Relaxed structures from a DFT study of F on O's site in a stack of orthorhombic Hf0.5Zr0.5O2 between TiN(111) electrodes with 5.6 more O per nm²

They can include metastable forms and reference structures, such as a clean host or a free molecule. Learned potentials proposed many of the starting structures, and made any amorphous part.

A periodic cell (FHf36N60O161Ti80Zr36), relaxed in r2SCAN:
374
Lattice="15.1531 0 0 0 10.5307 0 -0.4786 1.3889 25.1728" pbc="T T T"
Ti 1.722 2.494 0.027
Ti 9.193 5.071 0.033
Ti 6.166 5.152 0.006
Ti 12.299 5.223 0.031
Ti 1.698 7.778 0.045
Ti 4.658 7.83 0.018
Ti 7.74 7.785 0.01
Ti 10.743 7.811 0.021
Ti 9.186 10.328 0.041
Ti 4.588 2.607 0.051
Ti 7.79 2.557 0.052
Ti 3.217 5.1 0.065
Ti 3.184 10.349 0.053
Ti 6.196 10.306 0.052
N 12.263 3.442 1.01
N 1.672 0.762 1.129
N 4.703 0.779 1.101
N 7.692 0.772 1.112
N 10.72 0.757 1.098
N 13.781 0.829 1.055
N 0.184 3.428 1.078
N 6.198 3.392 1.09
N 1.657 6.021 1.116
N 7.707 6.026 1.119
N 10.754 6.005 1.073
N 4.698 6.055 1.139
N 13.786 6.074 1.132
N 6.206 8.642 1.148
N 0.135 8.691 1.07
N 12.28 8.708 1.078
N 3.175 3.397 1.199
N 9.214 3.368 1.188
N 3.182 8.646 1.178
N 9.226 8.623 1.161
Ti 3.164 1.644 2.316
Ti 9.233 1.628 2.313
Ti 0.122 1.652 2.285
Ti 6.2 1.665 2.295
Ti 12.288 1.679 2.257
Ti 1.675 4.278 2.296
Ti 4.713 4.271 2.34
Ti 7.689 4.264 2.331
Ti 10.721 4.256 2.278
Ti 13.796 4.308 2.255
Ti 0.118 6.933 2.304
Ti 3.188 6.926 2.328
Ti 6.204 6.936 2.304
Ti 9.241 6.91 2.305
Ti 12.284 6.941 2.301
Ti 4.687 9.531 2.339
Ti 7.715 9.532 2.339
Ti 10.737 9.544 2.282
Ti 1.673 9.552 2.295
Ti 13.781 9.589 2.257
N 1.649 2.538 3.542
N 10.754 2.53 3.534
N 13.782 2.55 3.512
N 0.141 5.177 3.528
N 12.267 5.175 3.515
N 1.647 7.802 3.539
N 10.757 7.795 3.542
N 13.781 7.817 3.525
N 0.138 10.444 3.527
N 12.269 10.451 3.51
N 4.695 2.515 3.571
N 7.714 2.507 3.575
N 6.201 5.144 3.573
N 9.227 5.146 3.555
N 3.176 5.166 3.561
N 4.696 7.785 3.581
N 7.722 7.771 3.578
N 3.178 10.431 3.559
N 6.201 10.409 3.569
N 9.225 10.412 3.558
Ti 7.695 0.744 4.824
Ti 1.648 0.796 4.786
Ti 4.703 0.769 4.812
Ti 10.743 0.78 4.782
Ti 13.781 0.782 4.774
Ti 0.127 3.425 4.773
Ti 3.169 3.412 4.805
Ti 6.215 3.362 4.843
Ti 9.238 3.412 4.8
Ti 12.281 3.43 4.758
Ti 4.697 6.03 4.81
Ti 7.701 6.009 4.823
Ti 10.739 6.041 4.79
Ti 13.785 6.042 4.79
Ti 1.648 6.061 4.793
Ti 6.216 8.631 4.846
Ti 0.129 8.694 4.774
Ti 3.165 8.676 4.803
Ti 9.239 8.669 4.797
Ti 12.283 8.697 4.76
N 12.269 1.687 5.948
N 10.75 4.314 5.935
N 10.755 9.584 5.932
N 6.194 1.606 6.035
N 9.245 1.635 5.98
N 0.145 1.666 5.979
N 3.171 1.681 5.953
N 7.722 4.231 6.046
N 1.647 4.308 5.952
N 4.677 4.263 6.001
N 13.768 4.308 5.971
N 0.146 6.933 5.982
N 3.173 6.947 5.958
N 6.196 6.871 6.033
N 9.246 6.901 5.98
N 12.273 6.95 5.958
N 4.675 9.531 5.998
N 7.727 9.498 6.045
N 1.649 9.578 5.957
N 13.772 9.577 5.962
Ti 10.773 2.591 7.034
Ti 12.207 5.186 7.031
Ti 10.776 7.863 7.038
Ti 12.22 10.459 7.026
Ti 7.731 2.431 7.11
Ti 4.656 2.522 7.098
Ti 1.693 2.566 7.051
Ti 13.78 2.57 7.054
Ti 6.188 5.104 7.104
Ti 0.151 5.169 7.066
Ti 3.141 5.214 7.051
Ti 9.258 5.164 7.093
Ti 7.737 7.699 7.113
Ti 1.691 7.83 7.054
Ti 4.659 7.794 7.098
Ti 13.785 7.841 7.055
Ti 0.147 10.435 7.062
Ti 6.189 10.365 7.109
Ti 9.264 10.426 7.089
Ti 3.147 10.484 7.053
O 1.631 0.838 8.34
O 10.753 0.852 8.269
O 3.165 3.482 8.291
O 12.294 3.48 8.335
O 1.633 6.103 8.345
O 10.746 6.136 8.283
O 3.168 8.748 8.291
O 12.306 8.76 8.31
O 4.558 0.626 8.541
O 7.552 0.624 8.533
O 13.972 0.806 8.527
O 6.356 3.232 8.529
O 9.361 3.257 8.525
O -0.031 3.433 8.528
O 4.552 5.893 8.531
O 7.545 5.879 8.518
O 13.983 6.07 8.539
O 6.364 8.513 8.537
O 9.364 8.517 8.519
O -0.036 8.702 8.541
Hf 0.467 1.774 9.781
Hf 13.458 4.415 9.778
Hf 0.462 7.034 9.789
Hf 13.46 9.673 9.771
Hf 5.87 1.556 9.892
Hf 8.031 4.185 9.868
Hf 5.854 6.816 9.888
Hf 8.015 9.456 9.852
Hf 10.614 1.95 9.991
Hf 3.295 4.584 10.016
Hf 10.578 7.195 10.021
Hf 3.304 9.849 10.017
O 12.078 5.79 10.611
O 12.087 11.081 10.623
O 1.837 3.181 10.652
O 9.244 5.741 10.717
O 1.838 8.446 10.654
O 9.307 11.066 10.748
O 4.597 3.135 10.78
O 4.608 8.411 10.787
O 12.012 8.525 10.821
O 1.909 0.636 10.874
O 7.212 2.59 10.945
O 12.016 3.256 10.856
O 6.647 5.19 10.898
O 1.899 5.897 10.876
O 7.214 7.829 10.939
O 6.704 10.485 10.95
O 14.509 3.185 11.136
O 14.501 8.442 11.149
O 14.571 11.073 11.136
O 14.56 5.82 11.162
O 9.431 8.634 11.193
O 4.442 0.669 11.262
O 9.479 3.295 11.251
O 4.425 5.941 11.259
Zr 13.044 1.911 12.139
Zr 3.07 2.116 12.091
Zr 10.854 4.692 12.084
Zr 3.072 7.383 12.095
Zr 10.851 10.012 12.053
Zr 0.892 4.553 12.176
Zr 13.037 7.2 12.153
Zr 0.898 9.821 12.168
O 10.658 6.809 12.265
Zr 8.441 1.684 12.408
Zr 5.464 4.333 12.419
Zr 8.454 7.015 12.412
Zr 5.451 9.618 12.443
O 1.647 3.064 13.442
O 11.822 3.196 13.4
O 12.399 5.635 13.37
O 7.076 5.767 13.411
O 2.121 5.85 13.439
O 1.643 8.335 13.446
O 6.89 8.394 13.436
O 11.899 8.536 13.413
O 12.293 10.979 13.411
O 2.105 11.109 13.447
O 6.865 3.123 13.462
O 7.023 11.025 13.459
O 4.309 2.664 13.701
O 4.325 7.936 13.699
O 9.604 10.535 13.665
O 9.659 5.201 13.767
O 14.192 2.439 13.882
O -0.194 5.061 13.937
O 14.194 7.697 13.883
O -0.24 10.354 13.888
O 9.209 2.571 14.075
O 4.708 5.243 14.093
O 9.2 7.865 14.123
O 4.681 10.515 14.114
Hf 10.905 1.6 14.604
Hf 10.931 6.871 14.556
Hf 0.714 1.565 14.706
Hf 5.819 1.639 14.739
Hf 3.023 4.242 14.656
Hf 8.097 4.247 14.718
Hf 13.25 4.183 14.662
Hf 0.717 6.83 14.702
Hf 5.845 6.892 14.72
Hf 3.008 9.505 14.669
Hf 8.089 9.537 14.724
Hf 13.245 9.489 14.682
O 12.194 5.609 15.845
O 11.849 2.965 15.897
O 11.84 8.234 15.893
O 12.188 10.865 15.915
O 1.743 2.956 15.96
O 6.78 3.003 16.011
O 2.095 5.593 15.972
O 7.13 5.634 15.96
O 1.745 8.218 15.968
O 6.789 8.275 15.99
O 2.078 10.855 15.984
O 7.123 10.908 15.987
O 9.833 6.355 16.331
O 9.813 1.076 16.363
O 4.114 3.712 16.406
O 4.111 8.98 16.409
O 14.24 8.959 16.437
O -0.303 1.039 16.452
O 4.773 1.131 16.516
O 9.14 3.74 16.467
O 14.222 3.688 16.452
O -0.287 6.314 16.453
O 4.785 6.398 16.492
O 9.137 9.035 16.48
Zr 10.832 4.6 17.146
Zr 13.191 1.934 17.208
Zr 8.192 1.955 17.247
Zr 8.227 7.219 17.23
Zr 13.199 7.217 17.176
Zr 10.816 9.856 17.21
Zr 3.104 1.965 17.284
Zr 0.721 4.573 17.257
Zr 5.745 4.599 17.268
Zr 3.116 7.223 17.268
Zr 0.717 9.841 17.293
Zr 5.74 9.865 17.263
O 12.187 5.861 18.409
O 11.82 3.227 18.454
O 7.131 5.921 18.503
O 11.842 8.489 18.456
O 12.181 11.131 18.514
O 7.131 11.174 18.536
O 1.749 3.27 18.571
O 6.803 3.289 18.591
O 2.079 5.891 18.564
O 1.765 8.532 18.584
O 6.793 8.552 18.576
O 2.064 11.173 18.58
O 14.243 2.539 18.928
O 9.775 5.211 18.856
O 14.243 7.845 18.924
O 9.786 10.463 18.948
O 4.14 2.601 19.026
O 9.192 2.559 18.978
O -0.322 5.198 18.971
O 4.713 5.218 18.997
O 9.202 7.84 18.96
O 4.157 7.871 18.997
O -0.316 10.454 19.024
O 4.715 10.488 19.003
Hf 13.149 4.276 19.695
Hf 10.886 6.909 19.714
Hf 5.824 6.966 19.741
Hf 0.686 1.675 19.815
Hf 5.807 1.686 19.783
Hf 10.848 1.667 19.759
Hf 3.076 4.305 19.837
Hf 8.217 4.317 19.781
Hf 0.682 6.927 19.771
Hf 13.157 9.525 19.754
Hf 3.119 9.559 19.838
Hf 8.17 9.56 19.798
O 12.155 5.605 20.925
O 11.833 2.982 21.03
O 7.085 5.613 21.035
O 11.801 8.258 21.014
O 7.1 10.87 21.077
O 12.195 10.934 21.118
O 1.694 2.985 21.16
O 6.742 3.007 21.215
O 2.06 5.631 21.162
O 6.788 8.231 21.192
O 1.665 8.255 21.184
O 2.103 10.874 21.163
O 14.203 3.636 21.333
O 9.685 6.248 21.273
O 9.218 3.626 21.429
O -0.364 6.347 21.407
O 4.715 6.329 21.385
O 14.145 8.967 21.42
O 9.731 11.522 21.379
O 4.737 11.577 21.436
O 4.111 8.892 21.55
O 9.2 8.893 21.472
O -0.317 11.551 21.516
O 4.113 3.66 21.558
Zr 8.201 1.928 22.225
Zr 10.818 9.821 22.218
Zr 3.119 1.921 22.259
Zr 13.264 2.063 22.34
Zr 10.836 4.678 22.294
Zr 5.666 4.781 22.305
Zr 3.102 7.128 22.316
Zr 8.218 7.114 22.279
Zr 0.582 9.802 22.266
Zr 0.443 4.7 22.364
Zr 5.679 9.924 22.399
Zr 13.249 7.258 22.523
O 11.678 6.271 23.313
O 14.042 5.472 23.612
O 11.832 3.186 23.724
O 6.988 5.772 23.715
O 11.856 8.795 23.693
O -0.301 3.007 23.813
O 9.538 5.283 23.785
O 4.22 5.669 23.828
O -0.262 8.386 23.804
O 7.144 11.009 23.77
F 5.705 3.155 23.851
O 1.445 5.689 23.904
O 5.717 8.46 23.919
O 1.229 10.902 23.92
O 4.227 10.939 23.864
O 10.202 10.886 23.948
O 13.317 11.154 23.872
O 8.613 2.837 23.987
O 2.741 2.957 23.977
O 8.72 8.168 23.978
O 2.705 8.261 23.975
Ti 13.386 3.976 25.086
Ti -0.361 6.612 25.11
Ti 13.301 9.177 25.103
Ti -0.303 11.87 25.145
Ti 11.771 11.86 25.15
Ti 10.189 3.892 25.169
